Relaxed crystal structures

Zn16Hf15VO48 (P1), relaxed in r2SCAN:
{"group": "P1", "cell": {"a": 10.529, "b": 10.534, "c": 11.424, "alpha": 62.42, "beta": 62.49, "gamma": 59.99}, "sites": [["Zn", "1a", 0.375, 0.375, 0.375], ["Zn", "1a", 0.1183, 0.1266, 0.1222], ["Zn", "1a", 0.3565, 0.3887, 0.8833], ["Zn", "1a", 0.1006, 0.1306, 0.6486], ["Zn", "1a", 0.4042, 0.9202, 0.256], ["Zn", "1a", 0.1504, 0.6773, 0.0082], ["Zn", "1a", 0.3453, 0.8822, 0.8815], ["Zn", "1a", 0.106, 0.6228, 0.6302], ["Zn", "1a", 0.8538, 0.3738, 0.3824], ["Zn", "1a", 0.6091, 0.1227, 0.1293], ["Zn", "1a", 0.8978, 0.4101, 0.7737], ["Zn", "1a", 0.651, 0.1717, 0.5067], ["Zn", "1a", 0.858, 0.8871, 0.3847], ["Zn", "1a", 0.6021, 0.6411, 0.1308], ["Zn", "1a", 0.8791, 0.8744, 0.8719], ["Zn", "1a", 0.6214, 0.6248, 0.6332], ["V", "1a", 0.9931, 0.0312, -0.0406], ["Hf", "1a", 0.2442, 0.7635, 0.2065], ["Hf", "1a", 0.0187, 0.0124, 0.4566], ["Hf", "1a", 0.2567, 0.7738, 0.6974], ["Hf", "1a", -0.008, 0.5181, -0.0432], ["Hf", "1a", 0.2401, 0.2853, 0.2081], ["Hf", "1a", 0.0054, 0.5213, 0.4517], ["Hf", "1a", 0.2635, 0.2648, 0.7082], ["Hf", "1a", 0.5054, 0.0244, -0.0534], ["Hf", "1a", 0.7688, 0.7627, 0.2084], ["Hf", "1a", 0.4914, 0.0185, 0.4563], ["Hf", "1a", 0.7405, 0.7869, 0.7067], ["Hf", "1a", 0.5141, 0.5122, -0.0419], ["Hf", "1a", 0.7609, 0.2705, 0.1936], ["Hf", "1a", 0.4965, 0.5343, 0.458], ["Hf", "1a", 0.7494, 0.2598, 0.7089], ["O", "1a", 0.2059, 0.5652, 0.3294], ["O", "1a", 0.3143, 0.9601, 0.083], ["O", "1a", 0.3992, 0.7145, 0.3073], ["O", "1a", 0.1432, 0.8402, 0.0551], ["O", "1a", 0.0616, 0.9003, 0.321], ["O", "1a", 0.4485, 0.6489, 0.0723], ["O", "1a", 0.19, 0.5841, 0.8321], ["O", "1a", 0.2971, 0.9752, 0.5783], ["O", "1a", 0.3773, 0.7109, 0.8314], ["O", "1a", 0.1317, 0.8146, 0.5801], ["O", "1a", 0.0658, 0.902, 0.8316], ["O", "1a", 0.4571, 0.6522, 0.5774], ["O", "1a", 0.2011, 0.0775, 0.3105], ["O", "1a", 0.307, 0.4685, 0.0583], ["O", "1a", 0.3792, 0.2218, 0.3201], ["O", "1a", 0.1277, 0.3287, 0.0716], ["O", "1a", 0.0443, 0.4031, 0.3282], ["O", "1a", 0.4415, 0.1503, 0.0775], ["O", "1a", 0.187, 0.0833, 0.8263], ["O", "1a", 0.3114, 0.4688, 0.5725], ["O", "1a", 0.3804, 0.2251, 0.8289], ["O", "1a", 0.1239, 0.3312, 0.5856], ["O", "1a", 0.0594, 0.42, 0.8074], ["O", "1a", 0.4452, 0.1663, 0.559], ["O", "1a", 0.7026, 0.5816, 0.3225], ["O", "1a", 0.8301, 0.9753, 0.0653], ["O", "1a", 0.8841, 0.7246, 0.3277], ["O", "1a", 0.6264, 0.8349, 0.0835], ["O", "1a", 0.5669, 0.9243, 0.2992], ["O", "1a", 0.946, 0.6726, 0.0545], ["O", "1a", 0.6973, 0.5786, 0.8094], ["O", "1a", 0.8099, 0.9679, 0.5588], ["O", "1a", 0.8782, 0.7213, 0.8206], ["O", "1a", 0.6293, 0.8306, 0.57], ["O", "1a", 0.5421, 0.9026, 0.8284], ["O", "1a", 0.9389, 0.6527, 0.5772], ["O", "1a", 0.6923, 0.0833, 0.3323], ["O", "1a", 0.7953, 0.4766, 0.0783], ["O", "1a", 0.8831, 0.2089, 0.3263], ["O", "1a", 0.6298, 0.3155, 0.0801], ["O", "1a", 0.5679, 0.3941, 0.3315], ["O", "1a", 0.9549, 0.1502, 0.0679], ["O", "1a", 0.7077, 0.0631, 0.8306], ["O", "1a", 0.8146, 0.4571, 0.5862], ["O", "1a", 0.8972, 0.2071, 0.8187], ["O", "1a", 0.651, 0.3289, 0.5573], ["O", "1a", 0.561, 0.399, 0.8212], ["O", "1a", 0.9521, 0.1473, 0.5735]]}

CuZn15Hf16O48 (P1), relaxed in r2SCAN:
{"group": "P1", "cell": {"a": 10.554, "b": 10.537, "c": 11.466, "alpha": 62.62, "beta": 62.64, "gamma": 60.03}, "sites": [["Cu", "1a", 0.4014, 0.4081, 0.3016], ["Zn", "1a", 0.1508, 0.1458, 0.0758], ["Zn", "1a", 0.3509, 0.3525, 0.9472], ["Zn", "1a", 0.102, 0.1014, 0.6978], ["Zn", "1a", 0.4006, 0.8827, 0.3231], ["Zn", "1a", 0.1463, 0.6346, 0.0711], ["Zn", "1a", 0.3847, 0.8992, 0.8192], ["Zn", "1a", 0.1308, 0.6502, 0.5764], ["Zn", "1a", 0.8819, 0.3969, 0.3227], ["Zn", "1a", 0.6346, 0.1486, 0.0708], ["Zn", "1a", 0.9015, 0.3825, 0.8222], ["Zn", "1a", 0.6472, 0.1335, 0.571], ["Zn", "1a", 0.8518, 0.8517, 0.4473], ["Zn", "1a", 0.603, 0.6011, 0.1991], ["Zn", "1a", 0.8966, 0.9008, 0.8254], ["Zn", "1a", 0.6506, 0.6474, 0.5729], ["Hf", "1a", 0, -0.0005, 0.0064], ["Hf", "1a", 0.2351, 0.7552, 0.25], ["Hf", "1a", 0.0128, 0.0073, 0.497], ["Hf", "1a", 0.2641, 0.7371, 0.7455], ["Hf", "1a", -0.0129, 0.5127, -0.0032], ["Hf", "1a", 0.2494, 0.2504, 0.2564], ["Hf", "1a", 0.008, 0.486, 0.4965], ["Hf", "1a", 0.2565, 0.2624, 0.7474], ["Hf", "1a", 0.5059, -0.0132, -0.0022], ["Hf", "1a", 0.7565, 0.7626, 0.2475], ["Hf", "1a", 0.486, 0.0159, 0.4956], ["Hf", "1a", 0.749, 0.7503, 0.7556], ["Hf", "1a", 0.5141, 0.5061, -0.0069], ["Hf", "1a", 0.7609, 0.2378, 0.2472], ["Hf", "1a", 0.4986, 0.4972, 0.5051], ["Hf", "1a", 0.7374, 0.257, 0.7461], ["O", "1a", 0.1906, 0.553, 0.3795], ["O", "1a", 0.3036, 0.9405, 0.1336], ["O", "1a", 0.3775, 0.6896, 0.3716], ["O", "1a", 0.1236, 0.7979, 0.1242], ["O", "1a", 0.0576, 0.8552, 0.3973], ["O", "1a", 0.4432, 0.5962, 0.1538], ["O", "1a", 0.1932, 0.559, 0.8956], ["O", "1a", 0.308, 0.9444, 0.6447], ["O", "1a", 0.3774, 0.6932, 0.8811], ["O", "1a", 0.1264, 0.8034, 0.632], ["O", "1a", 0.0655, 0.8775, 0.8716], ["O", "1a", 0.4592, 0.6218, 0.6237], ["O", "1a", 0.2093, 0.0488, 0.3759], ["O", "1a", 0.3141, 0.4407, 0.1185], ["O", "1a", 0.3704, 0.2167, 0.3759], ["O", "1a", 0.1279, 0.3147, 0.1221], ["O", "1a", 0.047, 0.3713, 0.3751], ["O", "1a", 0.4396, 0.1274, 0.1229], ["O", "1a", 0.19, 0.0643, 0.8712], ["O", "1a", 0.297, 0.4589, 0.6257], ["O", "1a", 0.3549, 0.193, 0.8974], ["O", "1a", 0.1046, 0.3078, 0.6475], ["O", "1a", 0.0532, 0.3763, 0.882], ["O", "1a", 0.4425, 0.1235, 0.6349], ["O", "1a", 0.6891, 0.5647, 0.3714], ["O", "1a", 0.7995, 0.9576, 0.125], ["O", "1a", 0.8543, 0.693, 0.3975], ["O", "1a", 0.6056, 0.8076, 0.1466], ["O", "1a", 0.5523, 0.8791, 0.3809], ["O", "1a", 0.9418, 0.6263, 0.1322], ["O", "1a", 0.7091, 0.548, 0.8746], ["O", "1a", 0.8144, 0.9402, 0.6214], ["O", "1a", 0.8724, 0.709, 0.8743], ["O", "1a", 0.6261, 0.8156, 0.6221], ["O", "1a", 0.5481, 0.87, 0.8769], ["O", "1a", 0.9394, 0.6276, 0.6217], ["O", "1a", 0.6936, 0.0573, 0.3964], ["O", "1a", 0.8083, 0.4435, 0.1454], ["O", "1a", 0.8775, 0.1911, 0.3812], ["O", "1a", 0.6266, 0.3021, 0.1302], ["O", "1a", 0.5684, 0.375, 0.3719], ["O", "1a", 0.9591, 0.1221, 0.1252], ["O", "1a", 0.6916, 0.0533, 0.8843], ["O", "1a", 0.8028, 0.4421, 0.6326], ["O", "1a", 0.8765, 0.1896, 0.8727], ["O", "1a", 0.6217, 0.2972, 0.6255], ["O", "1a", 0.5571, 0.357, 0.8948], ["O", "1a", 0.9431, 0.1054, 0.647]]}
